Relaxed structures: Cmcm NiB(110) on I-42m Zr3GeO8(103)

4 cells of NiB(110) on 1 of Zr3GeO8(103), with [1-12] along [010]; the film is strained by +2.2% and −3.6% in the plane and +1.0% along its normal. The learned potential PET-MAD placed the film on the substrate, for up to three pairs of terminations. DFT then relaxed up to 6 Å on each side of the interface, with the rest of the substrate held and the rest of the film rigid, and the same atoms of each slab alone.

The interface (32 B, 7 Ge, 32 Ni, 56 O and 21 Zr atoms), relaxed in r2SCAN+rVV10:
148
Lattice="5.0088 0 0 -2.5044 9.1527 0 0 0 44.8" pbc="T T F"
O 3.21 0.07 6.979
O 3.899 3.359 6.96
Zr 2.643 1.903 7.524
O -1.34 6.215 8.013
O 1.046 0.418 8.127
Zr -0.11 7.798 8.204
Zr -0.222 4.389 8.446
O 1.072 6.036 8.572
O 1.4 3.064 8.704
O 3.745 1.914 9.24
Ge -0.022 0.636 9.49
O 1.383 8.404 9.643
O 3.51 4.461 9.996
Zr 2.479 6.26 10.019
O -1.094 7.789 10.047
O 0.949 1.229 10.822
Zr 2.432 2.815 10.856
O 1.127 4.55 10.921
O 3.434 1.032 11.684
Zr 0.058 8.338 11.651
O 1.571 7.016 11.775
O -1.031 6.244 12.127
Ge 0.015 4.836 12.283
O 3.94 3.432 12.439
O 1.519 2.648 12.777
O -1.519 8.658 12.909
Zr 0 1.296 12.995
O 1.069 5.187 13.66
Zr 2.504 6.9 13.71
O 1.069 8.613 13.761
Zr 2.504 3.352 14.425
O 3.49 5.142 14.512
O 4.023 1.999 14.644
O 1.435 1.216 14.982
Ge 0 8.956 15.141
O -1.069 7.543 15.299
O 1.519 6.76 15.637
O 0.986 3.617 15.769
Zr 0 5.407 15.856
O 3.573 0.145 16.52
Zr 0 1.859 16.571
O 3.573 3.572 16.622
Zr 2.504 7.463 17.286
O 0.986 0.101 17.372
O -0.986 6.111 17.504
O 1.435 5.327 17.843
Ge 2.504 3.915 18.001
O 1.435 2.502 18.16
O 4.023 1.719 18.498
O 0.986 7.729 18.63
Zr 2.504 0.366 18.716
O 3.573 4.257 19.381
Zr 0 5.971 19.431
O -1.435 7.684 19.482
Zr 0 2.422 20.147
O 0.986 4.212 20.233
O 1.519 1.07 20.365
O 3.94 0.286 20.703
Ge 2.504 8.026 20.862
O 1.435 6.614 21.02
O -0.964 5.799 21.394
O 3.476 2.696 21.491
Zr 2.492 4.492 21.573
O -1.433 8.341 22.233
Zr 2.495 0.94 22.262
O 1.015 2.655 22.289
Zr 0.017 6.53 23.067
O 0.973 8.347 23.135
O 1.509 5.146 23.224
Ge 0.026 3.009 23.717
O -1.072 4.404 23.672
O 3.846 1.7 23.947
O 1.424 0.874 24.072
O -1.534 6.781 24.378
Zr 2.586 8.568 24.423
O 1.128 3.271 25.061
Zr 2.504 4.979 25.189
O 0.997 6.61 25.244
Zr 2.482 1.578 25.689
O 3.852 0.048 25.923
O 3.224 3.338 26.299
O -1.107 8.793 26.308
Ge 0.404 7.722 26.585
O -1.548 5.846 26.966
Ni 0.915 0.409 28.216
Ni 2.821 2.737 28.188
Ni -0.173 5.042 28.199
B 3.002 6.203 28.193
Ni 1.411 7.308 28.516
B 1.267 3.843 28.843
B 4.347 1.57 28.859
B -0.126 8.379 29.004
B 2.673 0.959 29.052
B -0.422 3.303 29.076
B 1.458 5.525 29.152
B -1.789 7.774 29.192
Ni 1.078 2.129 29.968
Ni 2.976 4.479 29.966
Ni -0.286 6.668 30.13
Ni 1.692 9.053 30.058
Ni 3.541 2.148 30.805
Ni 0.398 4.398 30.835
Ni 2.239 6.724 30.857
Ni -0.872 9.003 30.875
B 0.094 0.985 31.608
B 1.989 3.258 31.569
B -1.18 5.531 31.592
B 0.708 7.834 31.598
B 0.315 2.68 31.939
B 2.166 4.964 31.941
B 3.423 0.406 31.956
B -0.982 7.251 31.991
Ni 3.75 3.789 32.737
Ni 0.611 6.081 32.747
Ni 1.886 1.521 32.754
Ni 2.493 8.383 32.761
Ni 4.352 1.511 33.546
Ni 1.221 3.8 33.546
Ni 3.1 6.088 33.546
Ni -0.031 8.376 33.546
B 0.929 0.344 34.317
B 2.807 2.632 34.317
B -0.323 4.921 34.317
B 1.555 7.209 34.317
B 1.121 2.055 34.684
B 3 4.343 34.684
B -0.131 6.632 34.684
B 1.748 8.92 34.684
Ni 2.691 0.887 35.424
Ni -0.44 3.175 35.424
Ni 1.439 5.464 35.424
Ni -1.692 7.752 35.424
Ni 0.202 0.868 36.232
Ni 2.08 3.156 36.232
Ni -1.05 5.444 36.232
Ni 0.828 7.732 36.232
B 3.601 2.052 37.168
B 0.471 4.341 37.168
B 2.349 6.629 37.168
B -0.781 8.917 37.168
B 1.921 1.48 37.408
B 3.799 3.768 37.408
B 0.669 6.057 37.408
B 2.547 8.345 37.408
Ni 3.472 0.283 37.913
Ni 0.342 2.571 37.913
Ni 2.22 4.859 37.913
Ni -0.91 7.147 37.913

The strained slab of Cmcm NiB(110) alone (32 B and 32 Ni atoms), relaxed in r2SCAN+rVV10:
64
Lattice="5.0088 0 0 -2.5044 9.1527 0 0 0 23.04" pbc="T T F"
Ni 0.869 0.421 6.719
Ni 2.748 2.71 6.719
Ni -0.383 4.997 6.719
Ni 1.495 7.286 6.719
B 4.296 1.514 7.229
B 1.166 3.803 7.229
B 3.044 6.091 7.229
B -0.087 8.379 7.229
B 2.639 0.926 7.406
B -0.49 3.213 7.403
B 1.387 5.502 7.405
B -1.743 7.79 7.405
Ni 1.004 2.128 8.38
Ni 2.883 4.417 8.38
Ni -0.248 6.705 8.38
Ni 1.63 8.993 8.38
Ni 3.518 2.118 9.217
Ni 0.388 4.407 9.218
Ni 2.266 6.695 9.218
Ni -0.865 8.983 9.218
B 0.09 0.943 9.96
B 1.968 3.231 9.96
B -1.162 5.519 9.96
B 0.716 7.808 9.96
B 3.427 0.367 10.319
B 0.296 2.655 10.319
B 2.175 4.943 10.319
B -0.956 7.231 10.319
Ni 1.879 1.484 11.128
Ni 3.758 3.772 11.128
Ni 0.627 6.061 11.128
Ni 2.506 8.349 11.128
Ni 4.366 1.487 11.919
Ni 1.235 3.775 11.919
Ni 3.114 6.063 11.919
Ni -0.017 8.351 11.919
B 0.943 0.32 12.69
B 2.821 2.608 12.69
B -0.309 4.896 12.69
B 1.569 7.184 12.69
B 1.136 2.03 13.057
B 3.014 4.319 13.057
B -0.117 6.607 13.057
B 1.762 8.895 13.057
Ni 2.705 0.863 13.796
Ni -0.426 3.151 13.796
Ni 1.453 5.439 13.796
Ni -1.678 7.727 13.796
Ni 0.216 0.843 14.604
Ni 2.095 3.131 14.604
Ni -1.036 5.419 14.604
Ni 0.842 7.708 14.604
B 3.616 2.028 15.541
B 0.485 4.316 15.541
B 2.364 6.604 15.541
B -0.767 8.892 15.541
B 1.935 1.456 15.781
B 3.813 3.744 15.781
B 0.683 6.032 15.781
B 2.561 8.32 15.781
Ni 3.487 0.258 16.285
Ni 0.356 2.546 16.285
Ni 2.234 4.835 16.285
Ni -0.896 7.123 16.285

The interface (32 B, 7 Ge, 32 Ni, 56 O and 21 Zr atoms), relaxed in r2SCAN+rVV10:
148
Lattice="5.0088 0 0 -2.5044 9.1527 0 0 0 44.8" pbc="T T F"
O 3.811 2.054 7.009
O 1.637 8.246 7.429
O 3.285 4.545 7.56
O -0.862 7.387 7.65
Ge 4.673 0.73 7.677
Zr 2.576 6.287 8.098
O 1.293 1.075 8.242
Zr 2.646 2.912 8.518
O 1.15 4.529 8.705
Zr -0.034 8.286 9.146
O 3.725 0.906 9.31
O 1.435 6.98 9.697
O -1.155 6.138 9.898
Ge 0.055 4.817 10.035
O 4 3.383 10.149
O 1.601 2.551 10.536
O -1.488 8.637 10.598
Zr 0.046 1.278 10.879
O 1.047 5.133 11.481
Zr 2.48 6.908 11.527
O 1.149 8.67 11.636
Zr 2.482 3.353 12.209
O 3.474 5.135 12.321
O 4.023 1.999 12.45
O 1.435 1.216 12.788
Ge 0 8.956 12.947
O -1.069 7.543 13.105
O 1.519 6.76 13.443
O 0.986 3.617 13.575
Zr 0 5.407 13.662
O 3.573 0.145 14.326
Zr 0 1.859 14.377
O 3.573 3.572 14.428
Zr 2.504 7.463 15.092
O 0.986 0.101 15.178
O -0.986 6.111 15.31
O 1.435 5.327 15.649
Ge 2.504 3.915 15.807
O 1.435 2.502 15.966
O 4.023 1.719 16.304
O 0.986 7.729 16.436
Zr 2.504 0.366 16.522
O 3.573 4.257 17.187
Zr 0 5.971 17.237
O -1.435 7.684 17.288
Zr 0 2.422 17.953
O 0.986 4.212 18.039
O 1.519 1.07 18.171
O 3.94 0.286 18.509
Ge 2.504 8.026 18.668
O 1.435 6.614 18.826
O -0.986 5.83 19.165
O 3.49 2.688 19.297
Zr 2.504 4.478 19.383
O -1.435 8.369 20.047
Zr 2.504 0.929 20.098
O 1.069 2.643 20.149
Zr 0 6.534 20.813
O 0.985 8.324 20.899
O 1.519 5.181 21.032
O -1.059 4.398 21.422
Ge 0.022 2.997 21.536
O 3.914 1.618 21.666
O 1.485 0.83 21.959
O -1.539 6.782 22.136
Zr 2.534 8.57 22.203
O 1.128 3.289 22.909
Zr 2.502 5.029 23.024
O 1.064 6.724 23.036
Zr 2.504 1.516 23.578
O 4.109 0.276 23.841
O 3.56 3.269 23.866
O -0.967 8.588 24.07
Ge 0.017 7.146 24.432
O -1.095 5.763 24.56
O 1.558 4.779 25.052
O 1.274 1.809 25.156
Zr -0.021 3.421 25.287
O 1.279 7.492 25.614
Zr 0.095 0.096 25.668
O 4.021 1.756 26.227
Zr 2.565 5.955 26.439
O -1.312 7.641 26.398
O -0.749 4.628 26.914
Ni 4.074 1.122 28.138
Ni 0.474 5.678 28.191
Ni -1.552 8.027 28.236
Ni 2.091 3.359 28.333
B -1.21 4.431 28.298
B 2.533 0.007 28.802
B 1.907 6.878 28.801
B 0.882 0.678 28.921
B 0.54 2.337 28.889
B 2.217 5.146 28.921
B 3.874 2.881 29.144
B 0.221 7.427 29.081
Ni -1.361 6.218 29.886
Ni 1.723 8.594 29.924
Ni 2.36 1.687 29.979
Ni 0.392 4.022 29.983
Ni 1.099 6.286 30.746
Ni -0.817 8.568 30.722
Ni -0.205 1.721 30.78
Ni 2.903 3.994 30.79
B 3.257 0.579 31.519
B 1.375 2.886 31.51
B -0.493 5.177 31.498
B 2.66 7.449 31.49
B 1.586 1.161 31.872
B -0.299 3.469 31.884
B 2.847 5.747 31.857
B 0.977 8.026 31.851
Ni -0.579 6.921 32.648
Ni 0.044 0.048 32.656
Ni 3.17 2.337 32.673
Ni 1.286 4.638 32.672
Ni 2.519 0.055 33.461
Ni 0.641 2.343 33.461
Ni -1.237 4.631 33.461
Ni 1.893 6.92 33.461
B 4.105 1.222 34.232
B 2.227 3.51 34.232
B 0.348 5.798 34.232
B -1.53 8.087 34.232
B 2.419 1.799 34.599
B 0.541 4.087 34.599
B -1.337 6.376 34.599
B 1.793 8.664 34.599
Ni 0.858 0.679 35.339
Ni 3.989 2.967 35.339
Ni 2.11 5.255 35.339
Ni 0.232 7.544 35.339
Ni 3.378 0.699 36.147
Ni 1.5 2.987 36.147
Ni -0.378 5.275 36.147
Ni 2.752 7.563 36.147
B -0.109 1.802 37.083
B 3.021 4.09 37.083
B 1.143 6.378 37.083
B -0.735 8.666 37.083
B 0.088 0.086 37.324
B 3.219 2.374 37.324
B 1.341 4.662 37.324
B -0.538 6.95 37.324
Ni 1.64 1.283 37.828
Ni -0.238 3.572 37.828
Ni 2.892 5.86 37.828
Ni 1.014 8.148 37.828
